Relaxed point defects in TeSe (P1)

Each is one defect in a periodic cell, named by the atoms that it adds and removes. Nearby atoms may have rearranged, and its site needn't be the most stable one. Unless it was free, the lattice is the bulk crystal's, which may come from another functional.

One interstitial Ni atom (NiSe24Te24, charge +3, atomic moments summing to 1 μB), relaxed in HSE06:
49
Lattice="10.8462 -3.7906 0.0062 -1.976 -11.4612 0.0257 1.9919 3.6527 -10.9935" pbc="T T T"
Te 0.078 -7.816 -10.964
Te 8.592 -0.163 -10.974
Te 4.213 -0.136 -10.968
Te 1.864 -4.369 -10.857
Se 5.002 -3.154 -9.186
Se 9.28 -10.737 -9.137
Se 2.737 -7.046 -9.126
Se 7.014 -6.948 -9.138
Se 11.232 -6.883 -9.149
Se 9.17 -3.184 -9.129
Se 2.571 0.739 -9.112
Se 6.965 0.701 -9.133
Te 9.062 -5.12 -7.362
Te 2.71 -8.855 -7.285
Te 6.984 -8.808 -7.288
Te 0.44 -4.936 -7.301
Te 2.665 -1.175 -7.312
Te 6.925 -1.127 -7.302
Te 9.307 -12.51 -7.243
Te 4.703 -5.167 -7.193
Te 2.155 -3.74 -5.452
Te 4.45 -7.688 -5.385
Te 10.883 -4.041 -5.36
Te 6.631 -11.539 -5.306
Te 0.214 -7.683 -5.336
Te 8.663 -7.691 -5.346
Te 6.432 -4.007 -5.317
Te 4.364 -0.133 -5.323
Se 0.504 -2.4 -3.981
Se 2.846 -6.627 -3.578
Se 0.727 -10.662 -3.498
Se 4.983 -10.673 -3.481
Se 9.424 -10.512 -3.504
Se 7.078 -6.767 -3.483
Se 9.215 -3.11 -3.485
Se 4.878 -3.035 -3.486
Se 9.249 -12.249 -1.931
Se 5.036 -12.364 -1.815
Se 7.173 -8.485 -1.821
Se 2.886 -8.167 -1.761
Se 4.967 -4.69 -1.776
Se 9.273 -4.733 -1.784
Se 2.743 -0.858 -1.849
Se 0.668 -4.837 -1.634
Ni 1.762 -6.422 -0.275
Te 2.406 -11.471 -0.009
Te 6.636 -11.466 -0.004
Te 8.818 -7.659 0.001
Te 4.765 -7.563 0.012

One interstitial Ni atom (NiSe24Te24, charge +2), relaxed in HSE06:
49
Lattice="10.8462 -3.7906 0.0062 -1.976 -11.4612 0.0257 1.9919 3.6527 -10.9935" pbc="T T T"
Te 8.596 -0.157 -10.976
Te 4.288 -7.907 -10.949
Te 8.627 -7.792 -10.926
Te 6.689 -3.951 -10.858
Se 2.636 -6.833 -9.348
Se 2.623 0.762 -9.174
Se 9.279 -10.713 -9.142
Se 6.976 -6.988 -9.093
Se 11.36 -6.861 -9.085
Se 4.914 -3.163 -9.114
Se 9.173 -3.105 -9.129
Se 6.94 0.63 -9.118
Te 2.549 -1.119 -7.419
Te 4.792 -4.98 -7.294
Te 9.118 -4.975 -7.307
Te 0.556 -4.937 -7.285
Te 6.929 -1.215 -7.28
Te 11.219 -1.081 -7.325
Te 6.962 -8.822 -7.249
Te 2.691 -9.179 -6.863
Te 10.807 -3.89 -5.354
Te 4.336 -0.088 -5.405
Te 6.672 -11.6 -5.311
Te 0.046 -7.703 -5.299
Te 8.693 -7.718 -5.341
Te 6.551 -3.973 -5.345
Te 2.259 -3.856 -5.331
Te 4.346 -7.852 -5.102
Se 0.588 -2.866 -3.568
Se 5.049 -10.743 -3.459
Se 0.698 -10.623 -3.508
Se 9.254 -10.492 -3.519
Se 7.101 -6.806 -3.484
Se 4.953 -3.02 -3.503
Se 9.205 -2.99 -3.507
Se 2.707 -6.938 -3.311
Se 0.644 -4.501 -1.857
Se 2.698 -0.899 -1.942
Se 5.089 -12.405 -1.752
Se 9.326 -12.168 -1.829
Se 7.171 -8.469 -1.786
Se 4.967 -4.659 -1.794
Se 9.226 -4.669 -1.818
Se 3.094 -8.651 -1.655
Te 0.087 -7.266 -0.136
Te -1.953 -11.434 -0.018
Ni 1.555 -9.203 -0.016
Te 8.821 -7.571 -0.006
Te 2.302 -3.74 -0.017

One interstitial Ni atom (NiSe24Te24, charge +1, atomic moments summing to 1 μB), loosely relaxed in HSE06:
49
Lattice="10.8462 -3.7906 0.0062 -1.976 -11.4612 0.0257 1.9919 3.6527 -10.9935" pbc="T T T"
Te 8.628 -7.822 -10.95
Te 10.829 -3.957 -10.958
Te 4.261 -0.141 -10.974
Te 4.305 -7.703 -10.912
Ni 4.204 -5.043 -10.73
Se 4.881 -3.256 -9.179
Se 9.225 -10.754 -9.113
Se 7.016 -6.952 -9.086
Se 2.622 -6.911 -9.061
Se 11.235 -6.933 -9.059
Se 9.149 -3.132 -9.134
Se 2.612 0.72 -9.134
Se 6.931 0.683 -9.135
Te 6.995 -8.793 -7.256
Te 0.445 -5 -7.254
Te 9.11 -4.976 -7.291
Te 6.891 -1.156 -7.313
Te 2.604 -1.121 -7.302
Te 11.205 -1.141 -7.314
Te 2.682 -8.786 -7.24
Te 4.804 -5.016 -7.247
Te 6.662 -11.634 -5.343
Te 0.081 -7.774 -5.314
Te 4.414 -7.697 -5.322
Te 8.72 -7.733 -5.31
Te 2.204 -3.946 -5.323
Te 6.515 -3.926 -5.312
Te 10.822 -3.91 -5.338
Te 4.331 -0.094 -5.348
Se 5.066 -10.689 -3.506
Se 9.236 -10.688 -3.516
Se 0.707 -10.608 -3.498
Se 2.793 -6.751 -3.498
Se 7.113 -6.807 -3.462
Se 0.596 -2.968 -3.494
Se 4.872 -3.009 -3.485
Se 9.175 -3.012 -3.497
Se 3.106 -8.554 -1.957
Se 9.208 -12.392 -1.854
Se 5.009 -12.318 -1.78
Se 7.218 -8.491 -1.787
Se 4.94 -4.68 -1.805
Se 9.238 -4.678 -1.805
Se 0.627 -4.623 -1.799
Se 2.709 -0.789 -1.823
Te -0.098 -7.589 -0.059
Te 8.873 -15.229 0.025
Te 4.707 -7.723 -0.047
Te 6.57 -3.811 0.004

One interstitial Ni atom (NiSe24Te24), relaxed in HSE06:
49
Lattice="10.8462 -3.7906 0.0062 -1.976 -11.4612 0.0257 1.9919 3.6527 -10.9935" pbc="T T T"
Te 4.377 -7.849 -10.958
Te 8.649 -7.803 -10.952
Te 10.853 -3.951 -10.965
Te 4.238 -0.168 -10.96
Ni 4.25 -4.345 -10.841
Se 9.245 -10.768 -9.127
Se 2.732 -6.966 -9.129
Se 7.012 -6.92 -9.116
Se 9.176 -3.101 -9.142
Se 2.588 0.726 -9.124
Se 6.907 0.654 -9.137
Se 11.222 -6.904 -9.026
Se 4.736 -3.146 -8.99
Te 2.691 -8.814 -7.294
Te 7.014 -8.777 -7.294
Te 0.477 -4.995 -7.266
Te 9.119 -4.928 -7.298
Te 6.891 -1.177 -7.295
Te 2.543 -1.093 -7.269
Te 11.21 -1.147 -7.324
Te 4.758 -5.012 -7.218
Te 6.66 -11.608 -5.345
Te 0.115 -7.802 -5.34
Te 4.43 -7.815 -5.326
Te 8.749 -7.743 -5.343
Te 2.219 -3.951 -5.323
Te 6.494 -3.962 -5.292
Te 10.817 -3.894 -5.322
Te 4.287 -0.103 -5.323
Se 0.684 -10.677 -3.453
Se 5.059 -10.69 -3.489
Se 9.283 -10.66 -3.547
Se 2.792 -6.913 -3.5
Se 7.136 -6.872 -3.476
Se 4.86 -3.06 -3.464
Se 0.591 -2.975 -3.503
Se 9.165 -2.994 -3.48
Se 9.247 -12.337 -1.869
Se 2.977 -8.689 -1.897
Se 5.057 -12.339 -1.777
Se 7.301 -8.542 -1.804
Se 4.906 -4.757 -1.79
Se 9.244 -4.674 -1.801
Se 0.612 -4.629 -1.806
Se 2.724 -0.896 -1.797
Te 4.614 -7.698 -0.064
Te -0.102 -7.432 -0.072
Te -1.947 -11.466 0.021
Te 6.537 -3.859 0.006

One interstitial Ni atom (NiSe24Te24, charge +4), relaxed in HSE06:
49
Lattice="10.8462 -3.7906 0.0062 -1.976 -11.4612 0.0257 1.9919 3.6527 -10.9935" pbc="T T T"
Te 2.092 3.585 -10.991
Te 1.949 -4.287 -10.795
Se 9.298 -10.796 -9.152
Se 2.736 -7.063 -9.15
Se 7.018 -6.929 -9.167
Se 2.725 0.706 -9.232
Se 6.993 0.677 -9.161
Se 11.2 -6.874 -9.134
Se 9.227 -3.205 -9.117
Se 4.333 -2.879 -8.756
Te 8.999 -5.15 -7.395
Te 2.768 -1.2 -7.432
Te 2.716 -8.889 -7.337
Te 6.981 -8.779 -7.298
Te 0.433 -4.947 -7.313
Te 6.996 -1.143 -7.327
Te 11.295 -1.075 -7.263
Te 4.599 -5.252 -7.003
Te 2.165 -3.754 -5.478
Te 6.719 -11.563 -5.353
Te 4.479 -7.722 -5.417
Te 10.764 -4.093 -5.356
Te 0.202 -7.672 -5.33
Te 8.652 -7.721 -5.319
Te 6.436 -4.026 -5.305
Te 4.591 -0.158 -5.3
Se 0.493 -2.392 -3.993
Se 2.857 -6.516 -3.65
Se 0.873 -10.719 -3.55
Se 4.957 -10.735 -3.535
Se 9.422 -10.53 -3.48
Se 7.057 -6.8 -3.451
Se 4.911 -2.968 -3.53
Se 9.196 -3.124 -3.44
Se 9.364 -12.262 -1.887
Se 2.776 -0.883 -1.877
Se 5.049 -12.409 -1.828
Se 7.075 -8.474 -1.754
Se 2.783 -7.987 -1.767
Se 9.289 -4.786 -1.786
Se 4.974 -4.669 -1.843
Se 0.736 -4.942 -1.623
Ni 1.89 -6.381 -0.119
Te 2.362 -3.878 -0.103
Te 2.418 -11.488 -0.024
Te 6.633 -11.472 -0.022
Te 8.809 -7.695 0
Te 4.4 -7.189 -0.036
Te 6.622 -3.843 -0.007
